V2STe2 (P3m1)

The formula and the starting structure were drawn at random, so another structure may well be more stable.

How was it computed?
PBE: plane-wave DFT (our DFT code), gave the structure
MACE-MPA-0: machine-learned potential, relaxed for itself
r2SCAN: meta-GGA DFT (our DFT code), at the PBE geometry

Computing times, on virtual CPUs of a shared Intel Xeon (Granite Rapids) server
Method | k-points | One run
PBE (our DFT code) | 10×10×2 | 1.9 min on 4 CPUs
r2SCAN (our DFT code) | 10×10×2 | 4.3 min on 2 CPUs
HSE06 (our DFT code) | 6×6×1 | 13 min on 4 CPUs
MACE-MPA-0 | n/a | under 1 s on 1 CPU
One run is the wall time to compute the 10-atom cell from scratch, at fixed geometry with those k-points, plus any analysis of its bands, orbitals and charges, which differs between methods.

To within 0.02 Å, the relaxed crystal has the higher symmetry P-6m2. In a test of crystals so near a higher symmetry, about one in twenty had stopped over 1 meV per atom short of its minimum. The density of states is a broadened average over interpolated bands, and can be 20% or more from the value at the Fermi level itself. The formation energy's elemental references include the S8 molecule. Bulk V2STe2 was computed with one antiparallel order, which can lower its symmetry. At its relaxed geometry under PBE, the parallel order ends within 15 meV per magnetic atom, so the true order is left open.

What does the calculation predict?
Method | Formation energy (eV/atom) | Volume per atom (Å³) | Bulk modulus (GPa) | Density of states within 0.4 eV of E_F (states/eV per atom)
PBE | −0.412 | 22.36 | n/a | 0.70
MACE-MPA-0 | −0.364 | 24.07 | 52 | n/a
r2SCAN | n/a | n/a | n/a | 0.58

It has no band gap in PBE, and the states at the Fermi level are mainly V d. In GPAW, PBE gives a density of states within 0.4 eV of E_F of 0.76 states/eV per atom.

What is known of its stability?
At 0 K, MACE-MPA-0 finds it unstable, with imaginary vibration in a supercell of 40 atoms (down to 27i cm⁻¹).

Where are the atoms?
The crystal is trigonal (P3m1). Its 10-atom cell in extended XYZ format, in Å:
10
Lattice="-1.9088 3.3061 0 -1.9088 -3.3061 0 0 0 17.7128" pbc="T T T"
S 0 0 4.428
S 0 0 13.284
V -1.909 -1.102 17.713
V -1.909 1.102 4.429
V -1.909 -1.102 8.856
V -1.909 1.102 13.285
Te -1.909 1.102 1.619
Te -1.909 1.102 7.237
Te -1.909 1.102 10.476
Te -1.909 1.102 16.094